Relaxed structures: Pnma LaLuO3(001) on I4/m Ba2CaWO6(112)

1 cell of LaLuO3(001) on 1 of Ba2CaWO6(112), with [100] along [11-1]; the film is strained by +1.0% and −0.5% in the plane and −0.1% along its normal. The learned potential PET-MAD placed the film on the substrate, for up to three pairs of terminations. DFT then relaxed up to 6 Å on each side of the interface, with the rest of the substrate held and the rest of the film rigid, and the same atoms of each slab alone.

The interface (14 Ba, 7 Ca, 14 La, 14 Lu, 84 O and 7 W atoms), relaxed in r2SCAN+rVV10:
140
Lattice="5.9258 0 0 0 8.3789 0 0 0 53.76" pbc="T T F"
O 4.606 4.196 6.94
O 2.257 8.37 6.892
Ca 0.295 8.373 7.82
Ba 3.056 2.011 7.919
Ba 3.057 6.352 7.925
O 0.136 2.302 8.073
O 0.151 6.066 8.091
W 5.855 4.183 8.241
O 1.758 4.173 8.853
O 4.311 8.374 9.548
O 1.525 0.033 9.712
O 4.895 4.179 9.759
Ca 2.935 4.186 10.939
O 2.953 6.454 10.932
W 2.965 8.373 10.924
O 3.018 1.917 10.988
Ba 5.922 1.959 11.055
Ba 0.003 6.404 11.057
O 1.609 0 12.329
O 4.326 8.325 12.329
O 1.363 4.189 12.576
O 4.572 4.244 12.576
Ca 0.004 0 13.934
Ba 2.967 2.095 13.934
O 5.892 2.269 13.896
W 0.004 4.189 13.934
Ba 2.967 6.284 13.934
O 0.042 6.11 13.972
O 1.362 4.135 15.292
O 4.571 4.189 15.292
O 4.325 0 15.539
O 1.608 0.054 15.539
W 2.966 0 16.897
O 3.004 1.921 16.935
Ba 0.003 2.095 16.897
Ca 2.966 4.189 16.897
Ba 0.003 6.284 16.897
O 2.928 6.458 16.859
O 1.607 0 18.255
O 4.324 8.325 18.255
O 1.361 4.189 18.502
O 4.57 4.244 18.502
O 5.89 2.269 19.822
Ca 0.002 0 19.86
Ba 2.965 2.095 19.86
W 0.002 4.189 19.86
O 0.04 6.11 19.898
Ba 2.965 6.284 19.86
O 1.36 4.135 21.218
O 4.569 4.189 21.218
O 4.323 0 21.464
O 1.606 0.054 21.465
O 2.909 6.43 22.672
Ba 5.905 2.039 22.786
Ba 0.019 6.271 22.777
W 2.969 8.334 22.824
O 2.986 1.897 22.913
Ca 2.966 4.185 22.861
O 4.376 8.214 24.11
O 1.644 8.261 24.21
O 4.646 4.408 24.435
O 1.421 4.41 24.602
O 0.047 2.286 25.48
Ba 2.873 2.05 25.744
W 5.915 4.143 25.84
Ba 3.039 6.312 25.753
Ca 5.907 8.355 25.831
O 5.909 6.041 26.271
O 4.42 3.85 27.072
O 4.223 0.47 27.153
O 1.192 3.834 27.373
O 1.162 0.363 27.692
O 2.674 6.274 28.255
La 5.674 1.963 28.605
Lu 3.005 4.203 28.77
La 0.298 6.311 28.806
Lu 2.973 8.375 28.78
O 3.241 2.121 29.377
O 4.734 4.762 29.9
O 4.802 7.858 29.893
O 1.764 4.677 30.45
O 1.839 7.898 30.588
O 0.263 2.078 30.925
La 3.254 6.27 31.536
Lu 5.921 4.167 31.616
Lu 0.009 8.367 31.648
La 2.672 2.066 31.721
O 5.661 6.268 32.3
O 4.156 0.527 32.792
O 4.143 3.648 32.773
O 1.191 0.549 33.364
O 1.189 3.629 33.364
O 2.685 6.278 33.839
La 5.64 2.088 34.423
Lu 2.959 4.185 34.518
Lu 2.96 8.371 34.518
La 0.279 6.278 34.615
O 3.234 2.089 35.196
O 4.729 4.737 35.673
O 4.731 7.821 35.671
O 1.766 4.74 36.248
O 1.768 7.817 36.251
O 0.272 2.088 36.726
La 3.242 6.277 37.309
Lu 5.923 4.183 37.404
Lu 5.923 8.373 37.405
La 2.678 2.088 37.501
O 5.648 6.278 38.083
O 4.155 0.548 38.56
O 4.149 3.632 38.556
O 1.191 0.549 39.136
O 1.189 3.629 39.136
O 2.685 6.278 39.612
La 5.64 2.088 40.195
Lu 2.959 4.185 40.291
Lu 2.96 8.371 40.29
La 0.279 6.278 40.388
O 3.234 2.089 40.969
O 4.729 4.737 41.445
O 4.731 7.821 41.444
O 1.734 4.764 41.999
O 1.736 7.795 42.001
O 0.259 2.089 42.505
La 3.273 6.279 43.052
Lu 0.012 0.009 43.204
Lu 0.012 4.168 43.204
La 2.635 2.084 43.316
O 5.661 6.278 43.874
O 3.972 0.268 44.112
O 3.972 3.904 44.11
O 1.22 0.567 44.939
O 1.219 3.607 44.941
O 2.599 6.277 45.818
Lu 3.144 0.011 45.993
Lu 3.145 4.166 45.99
La 0.174 6.278 46.136
La 5.772 2.089 46.296
O 3.363 2.087 46.407
O 5.102 4.354 46.877
O 5.101 8.198 46.877

The strained slab of Pnma LaLuO3(001) alone (14 La, 14 Lu and 42 O atoms), relaxed in r2SCAN+rVV10:
70
Lattice="5.9258 0 0 0 8.3789 0 0 0 32" pbc="T T F"
O 0.845 0.166 6.553
O 0.845 4.004 6.552
O 2.635 6.275 6.97
La 0.186 6.274 7.215
La 5.764 2.085 7.29
Lu 2.792 4.213 7.424
Lu 2.792 8.336 7.425
O 3.283 2.085 7.654
O 4.693 4.714 8.486
O 4.693 7.834 8.487
O 1.904 4.513 9.255
O 1.904 8.036 9.255
O 0.269 2.085 9.555
La 3.278 6.274 10.111
Lu 5.914 4.187 10.219
Lu 5.915 8.362 10.219
La 2.672 2.085 10.334
O 5.681 6.274 10.877
O 4.173 0.546 11.396
O 4.172 3.624 11.396
O 1.195 0.545 11.959
O 1.193 3.625 11.959
O 2.689 6.275 12.435
La 5.644 2.084 13.018
Lu 2.963 4.181 13.114
Lu 2.964 8.367 13.113
La 0.283 6.274 13.211
O 3.238 2.085 13.792
O 4.733 4.733 14.268
O 4.735 7.817 14.266
O 1.769 4.737 14.844
O 1.772 7.813 14.846
O 0.276 2.085 15.321
La 3.246 6.273 15.904
Lu 0.001 4.179 15.999
Lu 0.001 8.369 16
La 2.682 2.084 16.096
O 5.652 6.274 16.678
O 4.159 0.545 17.155
O 4.153 3.628 17.151
O 1.195 0.545 17.732
O 1.193 3.625 17.731
O 2.689 6.275 18.207
La 5.644 2.084 18.79
Lu 2.963 4.181 18.886
Lu 2.964 8.367 18.886
La 0.283 6.274 18.983
O 3.238 2.085 19.564
O 4.733 4.733 20.04
O 4.735 7.817 20.039
O 1.738 4.761 20.594
O 1.74 7.792 20.596
O 0.263 2.085 21.1
La 3.277 6.275 21.647
Lu 0.016 0.005 21.799
Lu 0.016 4.165 21.799
La 2.639 2.08 21.911
O 5.665 6.275 22.469
O 3.975 0.265 22.707
O 3.975 3.9 22.705
O 1.224 0.563 23.534
O 1.222 3.604 23.536
O 2.603 6.274 24.413
Lu 3.148 0.007 24.588
Lu 3.149 4.162 24.585
La 0.178 6.275 24.732
La 5.776 2.085 24.892
O 3.367 2.083 25.002
O 5.106 4.35 25.472
O 5.105 8.194 25.472

The interface (14 Ba, 7 Ca, 14 La, 14 Lu, 84 O and 7 W atoms), relaxed in r2SCAN+rVV10:
140
Lattice="5.9258 0 0 0 8.3789 0 0 0 53.76" pbc="T T F"
O 1.465 4.168 6.76
O 4.47 4.214 6.76
W 0.003 4.184 7.822
O 5.894 2.238 8.013
O 0.042 6.133 8.028
Ba 2.973 2.39 8.108
Ba 2.961 5.981 8.107
Ca 0.005 8.377 8.092
O 1.362 4.155 9.397
O 4.578 4.201 9.395
O 1.643 0.049 9.5
O 4.29 8.356 9.5
Ba 0.008 2.188 10.88
Ba 0.006 6.189 10.882
O 2.92 6.461 10.897
W 2.968 8.374 10.931
O 3.009 1.911 10.95
Ca 2.969 4.187 10.971
O 1.609 0 12.277
O 4.326 8.325 12.277
O 1.363 4.189 12.523
O 4.572 4.244 12.523
O 5.892 2.269 13.843
Ca 0.004 0 13.881
Ba 2.967 2.095 13.881
W 0.004 4.189 13.881
O 0.042 6.11 13.92
Ba 2.967 6.284 13.881
O 1.362 4.135 15.24
O 4.571 4.189 15.24
O 4.325 0 15.486
O 1.608 0.054 15.486
W 2.966 0 16.844
Ba 0.003 2.095 16.844
Ca 2.966 4.189 16.844
Ba 0.003 6.284 16.844
O 2.928 6.458 16.806
O 3.004 1.921 16.883
O 1.607 0 18.203
O 4.324 8.325 18.203
O 1.361 4.189 18.449
O 4.57 4.244 18.449
Ca 0.002 0 19.807
Ba 2.965 2.095 19.807
O 5.89 2.269 19.769
W 0.002 4.189 19.807
O 0.04 6.11 19.845
Ba 2.965 6.284 19.807
O 1.36 4.135 21.165
O 4.569 4.189 21.166
O 4.323 0 21.412
O 1.606 0.054 21.412
Ba 0.023 6.307 22.689
O 2.884 6.449 22.653
O 3.036 1.906 22.81
Ba 5.924 2.076 22.79
Ca 2.982 4.186 22.752
W 2.955 8.364 22.775
O 4.31 8.221 24.141
O 4.772 4.451 24.198
O 1.592 8.357 24.162
O 1.436 4.173 24.446
O 5.706 2.24 25.518
Ba 2.947 6.209 25.504
Ba 2.892 2.12 25.609
W 5.897 4.136 25.734
Ca 5.764 8.305 25.97
O 0.431 5.968 26.241
O 4.335 4.324 26.725
O 1.181 3.573 27.192
O 4.147 7.287 27.445
O 3.865 1.963 27.931
O 0.743 0.2 28.041
Lu 5.827 6.382 28.549
Lu 5.892 2.241 28.596
La 2.987 4.057 28.835
La 2.993 0.114 29.016
O 5.438 4.335 29.285
O 1.737 6.395 29.734
O 1.692 2.169 29.924
O 4.706 6.963 30.361
O 4.787 1.719 30.537
O 3.254 4.268 31.143
La 0.143 0.1 31.544
La 5.662 4.247 31.617
Lu 2.913 6.324 31.6
Lu 2.929 2.2 31.686
O 2.626 0.075 32.118
O 1.179 2.715 32.843
O 1.146 5.88 32.775
O 4.111 2.752 33.361
O 4.109 5.832 33.361
O 5.606 0.103 33.836
La 2.635 4.292 34.419
Lu 5.88 2.196 34.515
Lu 5.88 6.388 34.515
La 3.199 0.102 34.612
O 0.228 4.292 35.193
O 1.726 1.645 35.668
O 1.724 6.94 35.67
O 4.688 1.641 36.248
O 4.686 6.944 36.245
O 3.192 4.292 36.722
La 0.237 0.102 37.305
Lu 2.918 2.197 37.402
Lu 2.917 6.386 37.401
La 5.599 4.291 37.498
O 2.643 0.102 38.079
O 1.15 2.752 38.557
O 1.144 5.835 38.553
O 4.111 2.752 39.133
O 4.109 5.832 39.133
O 5.606 0.103 39.608
La 2.635 4.292 40.192
Lu 5.88 2.196 40.287
Lu 5.88 6.388 40.287
La 3.199 0.102 40.384
O 0.228 4.292 40.965
O 1.726 1.645 41.44
O 1.724 6.94 41.442
O 4.657 1.62 41.997
O 4.654 6.968 41.995
O 3.18 4.292 42.502
La 0.268 0.103 43.048
Lu 2.933 2.212 43.201
Lu 2.933 6.372 43.201
La 5.556 4.288 43.313
O 2.656 0.103 43.87
O 0.966 2.472 44.108
O 0.966 6.107 44.107
O 4.141 2.77 44.936
O 4.139 5.811 44.937
O 5.52 0.102 45.815
Lu 0.139 2.214 45.989
Lu 0.14 6.369 45.987
La 3.094 0.103 46.133
La 2.767 4.292 46.293
O 0.358 4.291 46.403
O 2.096 2.022 46.873
O 2.096 6.557 46.873
